Relaxed point defects in ZnAsCa2GaO3 (P4/nmm)

Each is one defect in a periodic cell, named by the atoms that it adds and removes. Nearby atoms may have rearranged, and its site needn't be the most stable one. Unless it was free, the lattice is the bulk crystal's, which may come from another functional.

Zn in place of one As atom (As15Ca32Ga16O48Zn17, charge -2, atomic moments summing to 0.5 μB), loosely relaxed in r2SCAN:
128
Lattice="7.6965 7.6965 0 -7.6965 7.6965 0 0 0 15.4923" pbc="T T T"
Zn 0.961 2.758 0.117
Zn -6.735 6.863 0.113
Zn -0.857 0.962 0.263
Zn -4.916 8.658 0.258
As -2.882 4.808 1.578
As 0.959 4.819 1.588
As -2.813 8.66 1.605
As 0.966 8.658 1.552
As 4.731 8.66 1.602
As -2.883 12.503 1.577
As 0.961 12.5 1.587
Zn -6.733 8.657 1.887
Ca -0.979 6.716 3.124
Ca 2.902 6.714 3.122
Ca -0.979 10.602 3.124
Ca 2.905 10.602 3.122
Ca -0.991 2.883 3.156
Ca -4.782 6.74 3.152
Ca 6.706 6.736 3.154
Ca -4.781 10.575 3.152
O 0.967 6.741 4.526
O -0.947 8.654 4.534
O 0.958 10.575 4.515
O -2.9 2.899 4.626
O -4.797 4.8 4.59
O -0.976 4.824 4.637
O 2.898 4.806 4.59
O -2.873 6.725 4.603
O 4.783 6.719 4.612
Ga -6.73 8.656 4.589
O 2.874 8.663 4.552
O -2.86 10.592 4.617
O -0.975 12.507 4.635
O 0.951 2.967 4.665
O 6.64 8.65 4.656
O -4.721 8.666 4.696
O 0.969 14.348 4.674
Ga 0.964 4.846 4.937
Ga -2.837 8.658 4.945
Ga 0.964 8.66 4.878
Ga 4.763 8.655 4.942
Ga 0.966 12.467 4.937
Ga -2.889 4.814 4.984
Ga 4.806 4.808 4.983
Ca -0.897 2.788 6.419
Ca 2.821 2.843 6.427
Ca -4.852 6.783 6.428
Ca 6.801 6.812 6.42
Ca 2.877 6.727 6.488
Ca -0.938 6.758 6.484
Ca -0.933 10.558 6.482
Ca 2.878 10.586 6.487
O 0.928 0.969 6.62
O 0.937 8.665 6.74
O -2.947 4.838 6.848
O 4.758 4.811 6.847
O 1.005 4.956 6.807
O -2.723 8.641 6.814
O 4.712 8.655 6.814
O 0.991 12.339 6.806
O -0.868 2.863 8.666
O -4.902 6.838 8.675
O -0.875 6.775 8.707
O 2.822 6.848 8.708
O -4.881 10.471 8.673
O -0.898 10.539 8.706
O 2.84 10.473 8.708
O -0.846 14.447 8.667
Ca -6.727 8.658 8.888
Ca 0.938 4.839 9.016
Ca -2.876 8.66 9.021
Ca 0.962 8.661 8.96
Ca 4.725 8.662 9.024
Ca 0.939 12.488 9.015
Ca -2.877 4.812 9.053
Ca -2.872 12.503 9.053
Ga -0.937 2.865 10.538
Ga 2.86 2.861 10.545
Ga -4.839 6.76 10.546
Ga -0.935 14.452 10.538
Ga -0.946 6.749 10.57
Ga 2.869 6.751 10.569
Ga -0.949 10.568 10.57
Ga 2.871 10.568 10.57
O -2.879 2.89 10.823
O -4.805 4.813 10.814
O -0.965 4.81 10.847
O 2.891 4.808 10.81
O -2.891 6.732 10.815
O 4.818 6.73 10.812
O -2.891 10.585 10.825
O -0.965 12.507 10.849
O -0.963 0.962 10.907
O 0.962 2.893 10.941
O 0.964 6.727 10.948
O -4.807 8.659 10.95
O -0.97 8.659 10.939
O 0.964 10.589 10.936
O 2.9 8.659 10.967
O 0.962 14.424 10.953
Ca -2.886 4.81 12.326
Ca 4.81 4.811 12.326
Ca 0.96 0.962 12.397
Ca 0.962 4.787 12.368
Ca -2.914 8.659 12.368
Ca 0.963 8.659 12.368
Ca 4.845 8.658 12.363
Ca 0.962 12.528 12.369
As -0.955 2.875 13.891
As 2.876 2.875 13.891
As -4.816 6.745 13.891
As -0.98 6.726 13.852
As 2.905 6.722 13.851
As 6.741 6.746 13.891
As -0.979 10.592 13.853
As 2.902 10.596 13.85
Zn 0.962 6.729 15.432
Zn 0.962 10.589 15.433
Zn -4.817 4.825 15.474
Zn -0.953 4.796 15.469
Zn 2.878 4.795 15.474
Zn -2.908 6.759 15.469
Zn 4.832 6.758 15.467
Zn -0.96 8.659 15.463
Zn 2.886 8.659 15.452
Zn -2.909 10.558 15.465
Zn 4.832 10.559 15.466
Zn -0.954 12.521 15.47

Zn in place of one Ga atom (As16Ca32Ga15O48Zn17, charge -1), relaxed in r2SCAN:
128
Lattice="7.6965 7.6965 0 -7.6965 7.6965 0 0 0 15.4923" pbc="T T T"
Zn -0.96 0.962 0.009
Zn -4.809 4.81 0.005
Zn -0.962 4.81 0.006
Zn 2.887 4.809 0.005
Zn -4.81 8.658 0.008
Zn -0.962 8.657 0.003
Zn 2.888 8.658 0.002
Zn -0.961 12.506 0.006
As 0.965 0.964 1.596
As -2.887 4.811 1.595
As 0.963 4.811 1.59
As 4.81 4.81 1.595
As -2.885 8.658 1.592
As 0.964 8.659 1.589
As 4.809 8.66 1.592
As 0.963 12.504 1.59
Ca -0.968 6.729 3.138
Ca 2.892 6.728 3.138
Ca -0.966 10.589 3.136
Ca 2.892 10.589 3.137
Ca -0.953 2.878 3.179
Ca 2.878 2.877 3.18
Ca -4.82 6.746 3.18
Ca -0.95 14.44 3.179
O 0.958 2.968 4.577
O -0.973 4.834 4.595
O 2.897 4.824 4.603
O -2.874 6.727 4.594
O 0.967 6.742 4.566
O 4.79 6.724 4.589
O -4.729 8.663 4.598
O -0.952 8.655 4.563
O 2.878 8.661 4.568
O 6.655 8.654 4.589
O -2.862 10.594 4.589
O 0.96 10.573 4.56
O 4.795 10.592 4.593
O -0.968 12.494 4.592
O 2.896 12.487 4.592
O 0.968 14.352 4.599
Zn 0.962 0.962 4.879
Ga -2.885 4.81 4.946
Ga 0.961 4.835 4.933
Ga -2.858 8.661 4.933
Ga 0.963 8.659 4.931
Ga 4.786 8.659 4.932
Ga -2.884 12.505 4.946
Ga 0.963 12.48 4.932
Ca -0.872 2.803 6.46
Ca 2.795 2.804 6.459
Ca -0.981 6.72 6.482
Ca 2.91 6.716 6.48
Ca -4.87 6.798 6.453
Ca 6.793 6.797 6.455
Ca -0.979 10.602 6.484
Ca 2.909 10.606 6.482
O -2.9 4.82 6.804
O 0.958 4.847 6.801
O -2.826 8.66 6.801
O 0.959 8.658 6.79
O 4.762 8.652 6.8
O 0.965 12.447 6.8
O -2.867 12.522 6.804
O 0.96 1 6.851
O -0.97 2.89 8.697
O -4.813 6.738 8.695
O -0.951 6.732 8.705
O 2.882 6.732 8.703
O -4.795 10.587 8.696
O -0.955 10.576 8.705
O 2.89 10.572 8.704
O -0.949 14.43 8.696
Ca -2.885 4.802 9
Ca 0.958 4.813 9.008
Ca -6.736 8.652 9.032
Ca -2.881 8.655 9.008
Ca 0.961 8.653 9
Ca 4.801 8.652 9.008
Ca -2.89 12.498 9
Ca 0.96 12.493 9.007
Ga -0.962 2.884 10.558
Ga -4.81 6.733 10.557
Ga -0.961 6.731 10.566
Ga 2.887 6.73 10.564
Ga -4.808 10.58 10.557
Ga -0.96 10.579 10.566
Ga 2.887 10.578 10.565
Ga -0.959 14.428 10.558
O -0.961 0.96 10.905
O 0.963 2.885 10.897
O -4.809 4.808 10.895
O -0.961 4.807 10.903
O 2.888 4.807 10.904
O -6.732 6.732 10.905
O -2.886 6.733 10.894
O 0.964 6.729 10.899
O 4.813 6.731 10.893
O -4.809 8.657 10.905
O -0.962 8.655 10.903
O 2.889 8.654 10.903
O -2.884 10.58 10.898
O 0.964 10.58 10.901
O 4.811 10.579 10.901
O -0.959 12.504 10.9
Ca -2.886 4.808 12.35
Ca 0.963 4.805 12.354
Ca -6.733 8.657 12.357
Ca -2.887 8.656 12.353
Ca 0.964 8.655 12.35
Ca 4.814 8.655 12.353
Ca -2.883 12.504 12.35
Ca 0.964 12.506 12.353
As -0.961 2.886 13.874
As -4.808 6.733 13.872
As -0.965 6.733 13.868
As 2.889 6.733 13.868
As 6.734 6.733 13.874
As -4.81 10.58 13.873
As -0.962 10.581 13.87
As 2.889 10.583 13.868
Zn -2.885 2.887 15.483
Zn 0.963 2.885 15.485
Zn -6.733 6.735 15.484
Zn -2.886 6.734 15.483
Zn 0.962 6.734 15.475
Zn 4.811 6.734 15.484
Zn -2.886 10.582 15.484
Zn 0.964 10.583 15.476

Ga in place of one O atom (As16Ca32Ga17O47Zn16, charge +1), loosely relaxed in r2SCAN:
128
Lattice="7.6965 7.6965 0 -7.6965 7.6965 0 0 0 15.4923" pbc="T T T"
Zn -2.869 2.884 0.002
Zn -0.954 4.806 0.007
Zn 2.902 4.807 0.002
Zn -0.949 12.522 0.012
As 0.942 0.95 1.617
As -2.878 4.795 1.61
As 0.989 4.784 1.606
As -2.894 8.647 1.583
As 4.888 8.641 1.626
As 1.002 8.66 1.563
As -2.871 12.5 1.607
As 0.995 12.493 1.6
Ca -0.938 6.715 3.069
Ca 2.966 6.711 3.093
Ca -0.933 10.537 3.052
Ca 2.991 10.512 3.104
Ca -0.875 2.898 3.173
Ca -4.86 6.761 3.156
Ca -4.877 10.475 3.168
Ca -0.853 14.414 3.211
O -0.921 4.877 4.538
O -2.916 6.704 4.506
O 1.069 6.719 4.456
O -0.925 8.585 4.532
O -2.842 10.528 4.48
O 0.998 10.503 4.485
O -0.92 12.419 4.467
O 2.91 4.7 4.621
O 4.816 6.66 4.584
O -4.77 8.655 4.632
O 2.957 8.661 4.565
O 2.981 12.339 4.631
O -2.669 2.802 4.69
O 1.056 14.291 4.692
O 0.872 2.851 4.773
Ga -2.847 8.617 4.832
Ga 1 8.605 4.816
Ga -2.866 12.43 4.8
Ga 1.066 12.382 4.845
Ga -2.834 4.792 4.865
Ga 1.022 4.825 4.896
Ga 4.829 8.589 5.043
O 6.729 8.322 5.337
Ga -6.61 8.662 5.579
Ca -0.868 13.757 6.326
Ca -4.57 6.643 6.405
Ca -0.917 10.423 6.443
Ca -4.472 10.591 6.426
Ca -0.887 3.463 6.525
Ca -0.913 6.822 6.486
Ca 2.771 6.773 6.486
Ca 2.786 10.448 6.48
O 0.977 8.596 6.715
O -2.738 8.679 6.727
O 0.898 12.24 6.746
O -2.737 12.282 6.712
O -2.78 4.992 6.751
O 0.916 5.081 6.76
O 4.474 8.562 6.916
Ga 6.499 8.567 7.45
O 6.471 6.739 8.453
O -4.688 6.933 8.632
O -0.934 3.589 8.721
O -0.843 10.434 8.707
O 2.68 10.471 8.739
O -4.727 10.55 8.67
O 2.828 6.731 8.752
O -0.953 6.833 8.772
Ca 4.75 4.86 8.984
Ca -2.777 4.985 9.025
Ca 0.933 4.971 9.03
Ca -2.801 8.655 8.99
Ca 0.871 8.65 9.01
Ca -6.372 8.761 9.003
Ca 0.952 12.271 9.005
Ca 4.35 8.669 9.168
Ga 6.703 6.839 10.362
Ga -0.98 2.983 10.464
Ga -4.813 6.776 10.501
Ga 2.915 2.931 10.565
Ga 2.845 6.733 10.645
Ga -0.973 10.588 10.575
Ga 2.831 10.635 10.619
Ga -0.968 6.759 10.669
O -6.781 6.861 10.674
O -0.958 12.588 10.698
O -1.026 1.06 10.76
O -2.945 2.949 10.809
O 0.971 2.91 10.804
O 4.804 6.795 10.848
O 2.797 12.574 10.803
O 2.912 4.821 10.91
O -2.914 6.745 10.901
O -4.803 8.7 10.912
O -2.861 10.63 10.884
O 0.958 6.735 10.951
O -0.97 8.669 10.978
O 2.844 8.678 10.97
O 0.924 10.634 10.993
O -0.981 4.863 11.1
Ca 0.913 1.015 12.28
Ca 4.855 4.87 12.323
Ca 0.903 12.609 12.299
Ca -2.926 4.838 12.366
Ca 0.959 4.795 12.391
Ca -2.91 8.677 12.371
Ca 0.948 8.686 12.411
Ca 4.834 8.709 12.352
As -0.961 2.893 13.869
As 2.882 2.894 13.875
As -0.967 6.741 13.904
As 2.912 6.744 13.886
As -4.837 6.752 13.863
As 6.742 6.755 13.858
As -0.973 10.626 13.868
As 2.904 10.608 13.867
Zn 0.967 10.591 15.436
Zn -0.942 0.972 15.467
Zn 0.962 2.877 15.481
Zn -4.801 4.822 15.487
Zn -2.898 6.731 15.48
Zn 0.977 6.73 15.481
Zn 4.832 6.73 15.491
Zn -4.822 8.663 15.488
Zn -0.959 8.668 15.487
Zn 2.932 8.678 15.49
Zn -2.887 10.586 15.48
Zn 0.958 14.431 15.486

Ga in place of one O atom (As16Ca32Ga17O47Zn16, charge +3), loosely relaxed in r2SCAN:
128
Lattice="7.6965 7.6965 0 -7.6965 7.6965 0 0 0 15.4923" pbc="T T T"
Zn 2.887 4.876 0.028
Zn -2.924 10.625 0
Zn 2.887 12.44 0.032
As -2.812 4.748 1.577
As 0.891 4.877 1.569
As -6.733 8.658 1.586
As -2.936 8.656 1.633
As 0.945 8.658 1.593
As 4.817 8.656 1.593
As 0.889 12.439 1.571
As -2.812 12.573 1.575
Ca 2.885 3.564 3.049
Ca -4.815 6.055 3.055
Ga -4.86 8.658 3.094
Ca -0.906 2.899 3.176
Ca -1.012 6.732 3.172
Ca 2.895 6.884 3.205
Ca 2.895 10.431 3.205
Ca -1.014 10.583 3.172
Ca -0.906 14.414 3.179
O -0.849 0.96 4.5
O -1.058 8.656 4.514
O -2.789 2.83 4.593
O 1.102 2.961 4.628
O 2.892 5.059 4.618
O -6.594 6.657 4.631
O -3.061 6.696 4.626
O 0.89 6.795 4.57
O 4.907 6.784 4.6
O 0.891 10.519 4.573
O -3.059 10.619 4.608
O 2.895 12.255 4.622
O -0.968 4.838 4.733
O -0.967 12.478 4.74
Ga -6.704 8.658 4.9
Ga -2.896 8.656 4.909
O 2.9 8.658 4.85
Ga -2.865 4.732 5.015
Ga 0.943 4.9 5.011
Ga 4.83 4.881 5.016
Ga 0.912 8.658 5.005
Ga 4.882 8.656 5.01
Ga 0.942 12.411 5.018
Ca -0.886 2.766 6.537
Ca 2.894 6.646 6.549
Ca -1.013 6.848 6.541
Ca 6.814 6.857 6.535
Ca -1.026 10.453 6.543
Ca 2.884 3.095 6.555
Ca -4.814 6.512 6.554
Ca 2.9 10.661 6.55
O 0.942 0.962 6.748
O 4.59 4.846 6.849
O 1.167 4.889 6.846
O -2.866 8.673 6.755
O 0.611 8.653 6.837
O 5.186 8.66 6.843
O -3.095 4.756 6.85
O 1.179 12.429 6.852
O -0.883 3.114 8.711
O -1.027 6.522 8.714
O -4.81 6.943 8.717
O 2.894 7.012 8.719
O 2.891 10.291 8.718
O -4.822 10.388 8.722
O -1.028 10.796 8.714
O -0.896 14.2 8.71
Ca -6.556 8.663 9.011
Ca -3.065 8.661 9.012
Ca 1.069 8.658 9.036
Ca 4.713 8.657 9.038
Ca -2.738 4.78 9.054
Ca 0.831 4.849 9.054
Ca -2.747 12.539 9.052
Ca 0.82 12.464 9.055
Ga -0.924 2.883 10.563
Ga 2.884 2.911 10.571
Ga -4.81 6.71 10.565
Ga -0.995 6.742 10.565
Ga 2.889 6.765 10.568
Ga -0.995 10.575 10.566
Ga 2.889 10.552 10.564
Ga -0.926 14.434 10.562
O -0.911 0.961 10.8
O 2.887 4.848 10.809
O -1.007 8.659 10.821
O 2.889 12.469 10.799
O -2.858 2.865 10.874
O 0.983 2.911 10.95
O -2.908 6.713 10.936
O 0.941 6.758 10.874
O 4.838 6.756 10.879
O -2.909 10.604 10.932
O 0.941 10.561 10.875
O 0.984 14.403 10.938
O -0.961 4.814 11.01
O -4.813 8.659 10.979
O -0.961 12.503 11.012
O 2.888 8.659 11.061
Ca -2.891 4.783 12.325
Ca 0.967 4.841 12.328
Ca 4.805 4.837 12.326
Ca -6.715 8.656 12.324
Ca -2.908 8.657 12.324
Ca 0.935 8.659 12.328
Ca 4.841 8.659 12.325
Ca 0.97 12.476 12.326
As -0.924 2.864 13.877
As 2.89 2.941 13.891
As -4.809 6.678 13.892
As 2.887 6.733 13.861
As -1.014 6.762 13.891
As -1.015 10.552 13.89
As 2.888 10.585 13.863
As -0.922 14.452 13.875
Zn -4.818 8.657 15.332
Zn -0.965 4.811 15.412
Zn 4.81 6.749 15.435
Zn 0.96 6.753 15.434
Zn -0.913 8.658 15.445
Zn 6.657 8.657 15.426
Zn 0.96 10.564 15.434
Zn 4.809 10.568 15.438
Zn -0.964 12.505 15.408
Zn 0.989 2.937 15.472
Zn -2.924 6.691 15.49
Zn 2.883 8.658 15.459
Zn 0.988 14.379 15.473

Ga in place of one O atom (As16Ca32Ga17O47Zn16, charge -1), relaxed in r2SCAN:
128
Lattice="7.6965 7.6965 0 -7.6965 7.6965 0 0 0 15.4923" pbc="T T T"
Zn 2.887 8.658 0.005
As -2.818 4.772 1.526
As 0.889 4.851 1.524
As -2.817 12.546 1.525
As 0.891 12.467 1.525
As -6.708 8.659 1.583
As -2.913 8.658 1.585
As 0.914 8.659 1.559
As 4.855 8.658 1.563
Ca 2.882 3.217 2.941
Ca -4.814 6.408 2.943
Ca 2.885 6.799 3.057
Ca 2.886 10.517 3.059
Ca -0.819 2.883 3.211
Ca -1.114 6.742 3.216
Ca -1.114 10.575 3.217
Ca -0.817 14.434 3.211
O -0.925 0.963 4.546
O -2.807 2.834 4.484
O 2.882 5.027 4.477
O 0.877 6.787 4.475
O 4.897 6.782 4.481
Ga -4.794 8.662 4.469
O 2.889 8.654 4.537
O 0.885 10.526 4.474
O 2.883 12.296 4.475
O -0.998 8.66 4.558
O 1.083 3.055 4.687
O -3.019 6.564 4.686
O -3.028 10.752 4.678
O 1.075 14.26 4.694
O -0.965 4.813 4.789
O -0.964 12.491 4.791
Ga 0.972 4.919 4.95
Ga 0.956 8.656 4.85
Ga 4.82 8.656 4.85
Ga -2.901 4.703 4.954
Ga 4.796 4.916 4.953
Ga 0.973 12.395 4.951
Ga 0.816 0.961 5.369
Ga -2.73 8.656 5.393
Ca 2.882 3.335 6.48
Ca -4.814 6.286 6.479
Ca 2.89 6.825 6.524
Ca 2.89 10.488 6.525
Ca -1.211 2.811 6.565
Ca -0.7 6.804 6.572
Ca 6.487 6.805 6.565
Ca -0.697 10.508 6.572
O 1.026 8.655 6.749
O 4.757 8.654 6.75
O -3.138 4.526 6.822
O 1.21 5.097 6.818
O 4.559 5.092 6.821
O 1.212 12.215 6.819
O 0.098 0.961 7.075
O -2.007 8.656 7.091
O -4.819 6.913 8.645
O -4.816 10.408 8.646
O -1.002 3.226 8.733
O -0.91 6.389 8.736
O 2.886 10.284 8.749
O -0.912 10.927 8.735
O -1 14.09 8.733
O 2.884 7.026 8.75
Ca -2.749 4.806 9.026
Ca 0.837 4.811 9.025
Ca -6.617 8.659 9.032
Ca -3.003 8.659 9.042
Ca 1.122 8.656 9.048
Ca 4.653 8.655 9.049
Ca -2.75 12.51 9.025
Ca 0.836 12.503 9.026
Ga 2.886 2.894 10.516
Ga -4.811 6.726 10.515
Ga -0.969 2.905 10.572
Ga -0.951 6.712 10.573
Ga 2.887 6.74 10.591
Ga -0.95 10.602 10.573
Ga 2.887 10.574 10.588
Ga -0.968 14.409 10.572
O -0.96 0.961 10.726
O -0.961 8.657 10.724
O -4.809 4.809 10.784
O 2.887 4.81 10.79
O -2.891 6.738 10.842
O -2.891 10.578 10.843
O 0.968 2.884 10.851
O -6.728 6.735 10.853
O 0.968 6.735 10.912
O 4.807 6.736 10.904
O -4.809 8.658 10.938
O 0.969 10.579 10.912
O 4.806 10.578 10.906
O 2.888 8.657 11.049
O -0.963 4.809 11.072
O -0.961 12.506 11.072
Ca -6.721 8.658 12.323
Ca -2.899 8.658 12.324
Ca -2.903 4.813 12.354
Ca 0.978 4.805 12.357
Ca 4.795 4.805 12.354
Ca 0.958 8.657 12.362
Ca 4.817 8.657 12.361
Ca 0.979 12.51 12.357
As -0.96 2.86 13.8
As 2.888 2.891 13.847
As -4.808 6.73 13.847
As -0.971 6.757 13.797
As 6.737 6.758 13.8
As -0.971 10.559 13.798
As 2.889 6.733 13.859
As 2.889 10.583 13.86
Zn 0.953 2.877 15.44
Zn -0.965 4.81 15.354
Zn -6.743 6.743 15.44
Zn -2.878 6.744 15.442
Zn 0.933 6.771 15.426
Zn 4.838 6.769 15.429
Zn 0.934 10.547 15.426
Zn 4.838 10.547 15.43
Zn -2.878 10.573 15.442
Zn -0.963 12.506 15.354
Zn -0.903 0.961 15.467
Zn 2.885 4.825 15.482
Zn -4.81 8.659 15.487
Zn -1.026 8.658 15.465
Zn 2.886 12.493 15.482

Ga in place of one O atom (As16Ca32Ga17O47Zn16, charge -3), loosely relaxed in r2SCAN:
128
Lattice="7.6965 7.6965 0 -7.6965 7.6965 0 0 0 15.4923" pbc="T T T"
As -6.739 8.641 1.535
As -2.864 4.839 1.551
As 0.972 4.8 1.56
As 4.777 4.836 1.553
As -2.851 8.642 1.56
As 0.974 8.648 1.595
As 4.765 8.64 1.552
As 0.967 12.535 1.553
Ca -4.786 6.843 3.12
Ca 6.689 6.792 3.072
Ca -0.931 10.619 3.08
Ca 2.863 10.631 3.092
Ca -1.098 2.928 3.154
Ca -0.825 6.605 3.243
Ca 2.782 6.616 3.243
Ca -4.712 10.579 3.185
O 0.936 2.799 3.955
O -4.863 4.932 4.418
O 6.494 8.645 4.371
O -0.919 8.687 4.422
O 2.872 8.695 4.431
O -0.932 12.605 4.403
O -6.761 6.833 4.475
O -4.596 8.651 4.507
O -2.733 10.623 4.518
O -2.753 6.693 4.609
O 0.983 6.849 4.554
O 0.968 10.64 4.599
O 4.655 10.652 4.554
O 4.674 6.683 4.716
Ga 0.951 12.596 4.806
Ga 0.825 1.082 4.896
O 2.895 4.623 4.936
O -0.979 4.669 4.926
Ga -2.762 8.638 4.867
Ga 0.973 8.69 4.852
Ga 4.702 8.652 4.912
Ga -2.961 4.843 4.95
Ga -2.827 12.495 4.962
Ga 0.937 3.997 5.581
Ca -0.787 6.746 6.439
Ca 2.705 6.703 6.424
Ca -4.91 6.743 6.468
Ca -0.85 10.559 6.487
Ca 2.766 10.603 6.484
Ca -0.9 14.322 6.478
Ca -1.652 2.951 6.646
Ca -4.178 10.526 6.581
O -2.587 8.797 6.747
O 0.923 12.656 6.705
O -3.341 4.764 6.786
O 0.96 8.758 6.759
O 4.531 8.855 6.783
O -2.424 12.371 6.789
O 0.951 5.415 6.931
Ga 0.915 1.825 7.053
O 3.358 6.644 8.631
O -1.353 6.762 8.67
O 2.58 10.656 8.732
O -1.36 3.417 8.785
Ca 0.921 4.357 8.818
O -4.991 6.597 8.796
O -0.815 10.506 8.782
O -4.228 10.801 8.783
O -0.907 14.326 8.797
Ca -3.035 4.999 8.98
Ca 4.871 8.426 8.978
Ca -2.734 8.707 8.998
Ca 0.96 8.808 9.023
Ca -2.721 12.547 8.99
Ca 0.982 12.486 8.985
Ca -6.712 8.348 9.375
Ga 2.918 6.641 10.436
Ga -1.068 2.949 10.542
Ga -0.963 6.655 10.483
O 0.991 6.697 10.622
Ga -4.687 10.59 10.556
Ga 2.874 10.561 10.573
O 0.976 2.844 10.744
Ga -4.808 6.692 10.678
Ga -0.922 10.539 10.663
Ga -0.962 14.372 10.692
O 2.914 8.589 10.779
O 6.694 8.697 10.815
O -0.947 8.567 10.903
O -4.789 8.663 10.892
O -0.896 12.455 10.942
O 2.928 4.787 11.005
O -2.925 6.678 10.974
O 4.852 6.688 10.999
O 4.734 10.581 11.019
O 2.815 12.476 10.966
O -0.957 4.829 11.11
O -6.754 6.757 11.118
O -2.793 10.531 11.106
O 0.974 10.484 11.064
Ca 0.994 4.782 12.283
Ca 0.988 8.547 12.305
Ca 4.782 8.637 12.325
Ca 0.957 1.037 12.418
Ca -2.91 4.794 12.403
Ca -2.856 8.594 12.374
Ca -2.866 12.479 12.408
Ca 0.969 12.451 12.424
As -0.959 2.872 13.849
As -4.804 6.726 13.841
As -0.926 6.727 13.836
As 2.863 6.729 13.815
As 6.725 6.728 13.834
As -4.812 10.564 13.853
As -0.951 10.554 13.886
As 2.884 10.556 13.871
Zn -0.942 4.811 15.441
Zn 2.869 4.811 15.434
Zn -2.869 6.745 15.424
Zn 4.793 6.742 15.415
Zn -6.737 6.753 15.421
Zn 0.962 2.879 15.481
Zn -4.809 4.808 15.478
Zn 0.971 6.721 15.477
Zn -0.928 8.626 15.489
Zn 2.861 8.634 15.472
Zn -4.8 8.651 15.485
Zn 6.719 8.655 15.48
Zn -2.884 10.571 15.471
Zn 0.967 10.568 15.48
Zn 4.808 10.576 15.462
Zn -0.961 12.504 15.481

Ga in place of one O atom (As16Ca32Ga17O47Zn16, charge +2, atomic moments summing to 0.8 μB), loosely relaxed in r2SCAN:
128
Lattice="7.6965 7.6965 0 -7.6965 7.6965 0 0 0 15.4923" pbc="T T T"
Zn -0.95 0.961 0.007
Zn 1.005 2.915 0.001
Zn 2.894 4.874 0.009
Zn -6.692 6.704 0
Zn 2.894 12.441 0.009
As 0.885 4.881 1.548
As 0.884 12.434 1.547
As -2.801 12.575 1.55
As -2.801 4.741 1.55
As 0.949 8.657 1.573
As 4.834 8.657 1.581
As -6.616 8.657 1.682
As -2.987 8.657 1.661
Ca 2.887 3.559 3.03
Ca -4.809 6.058 3.03
Ca -0.87 2.906 3.182
Ca -1.053 6.721 3.171
Ca 2.892 6.883 3.175
Ca 2.892 10.432 3.175
Ca -1.052 10.594 3.17
Ca -0.869 14.409 3.183
Ga -4.841 8.657 3.453
O -0.872 0.962 4.497
O -2.785 2.823 4.546
O 0.869 6.802 4.528
O 4.913 6.794 4.546
O -1.062 8.658 4.495
O 0.87 10.511 4.526
O 2.889 5.088 4.603
O 2.889 12.227 4.604
O 1.094 3.03 4.675
O -3.038 6.607 4.667
O -3.039 10.706 4.67
O 1.092 14.283 4.677
O -0.966 4.826 4.753
O 2.892 8.657 4.794
O -0.966 12.487 4.754
Ga -2.889 8.658 4.942
Ga 0.947 0.961 4.969
Ga -2.867 4.702 5.017
Ga 0.941 4.93 5.017
Ga 4.83 4.915 5.017
Ga 0.902 8.657 4.962
Ga 4.873 8.657 4.966
Ga 0.942 12.384 5.017
Ca -0.942 2.766 6.538
Ca 2.881 3.203 6.525
Ca -4.814 6.414 6.523
Ca 2.894 6.714 6.549
Ca -0.994 6.858 6.534
Ca 6.755 6.852 6.538
Ca -0.993 10.456 6.534
Ca 2.895 10.598 6.549
O 0.757 0.962 6.805
O -2.721 8.656 6.784
O 0.676 8.658 6.813
O 5.087 8.658 6.82
O -3.11 4.657 6.858
O 1.186 4.979 6.857
O 4.585 4.961 6.859
O 1.186 12.332 6.857
O -0.9 3.126 8.713
O -1.027 6.509 8.713
O -4.815 6.929 8.687
O 2.889 7.041 8.732
O 2.891 10.276 8.732
O -4.813 10.386 8.688
O -1.029 10.807 8.713
O -0.899 14.191 8.713
Ca 0.821 4.865 9.05
Ca -6.568 8.658 9.008
Ca -3.057 8.659 9
Ca 1.069 8.66 9.035
Ca 4.703 8.66 9.042
Ca 0.819 12.453 9.049
Ca -2.743 4.765 9.051
Ca -2.746 12.553 9.052
Ga 2.885 2.912 10.542
Ga -4.812 6.707 10.542
Ga -0.924 2.883 10.563
Ga -0.999 6.74 10.565
Ga 2.887 6.769 10.574
Ga 2.888 10.549 10.574
Ga -1 10.576 10.565
Ga -0.924 14.434 10.563
O -0.906 0.962 10.796
O 2.887 4.85 10.791
O -1.016 8.658 10.806
O 2.887 12.467 10.792
O -2.857 2.862 10.879
O 0.988 2.912 10.929
O -2.914 6.708 10.924
O 0.937 6.758 10.873
O 4.839 6.757 10.879
O -2.914 10.607 10.925
O 0.936 10.558 10.871
O 0.987 14.403 10.929
O -0.961 4.812 11.017
O -4.811 8.658 10.951
O -0.962 12.505 11.017
O 2.889 8.659 11.081
Ca -2.891 4.787 12.33
Ca 0.969 4.835 12.33
Ca 4.805 4.833 12.33
Ca -6.701 8.657 12.322
Ca -2.918 8.657 12.322
Ca 0.93 8.658 12.335
Ca 4.845 8.658 12.337
Ca 0.969 12.481 12.33
As -0.905 2.839 13.884
As 2.891 2.932 13.885
As -4.806 6.687 13.885
As 2.891 6.734 13.851
As -1.005 6.772 13.866
As -1.005 10.542 13.866
As 2.891 10.582 13.851
As -0.906 14.478 13.883
Zn -0.961 4.812 15.371
Zn 0.95 6.764 15.418
Zn 4.825 6.764 15.426
Zn -4.806 8.658 15.368
Zn 0.95 10.551 15.418
Zn 4.826 10.551 15.427
Zn -0.96 12.505 15.37
Zn -2.91 6.713 15.49
Zn -0.974 8.657 15.49
Zn 2.89 8.658 15.453
Zn -2.909 10.602 15.489
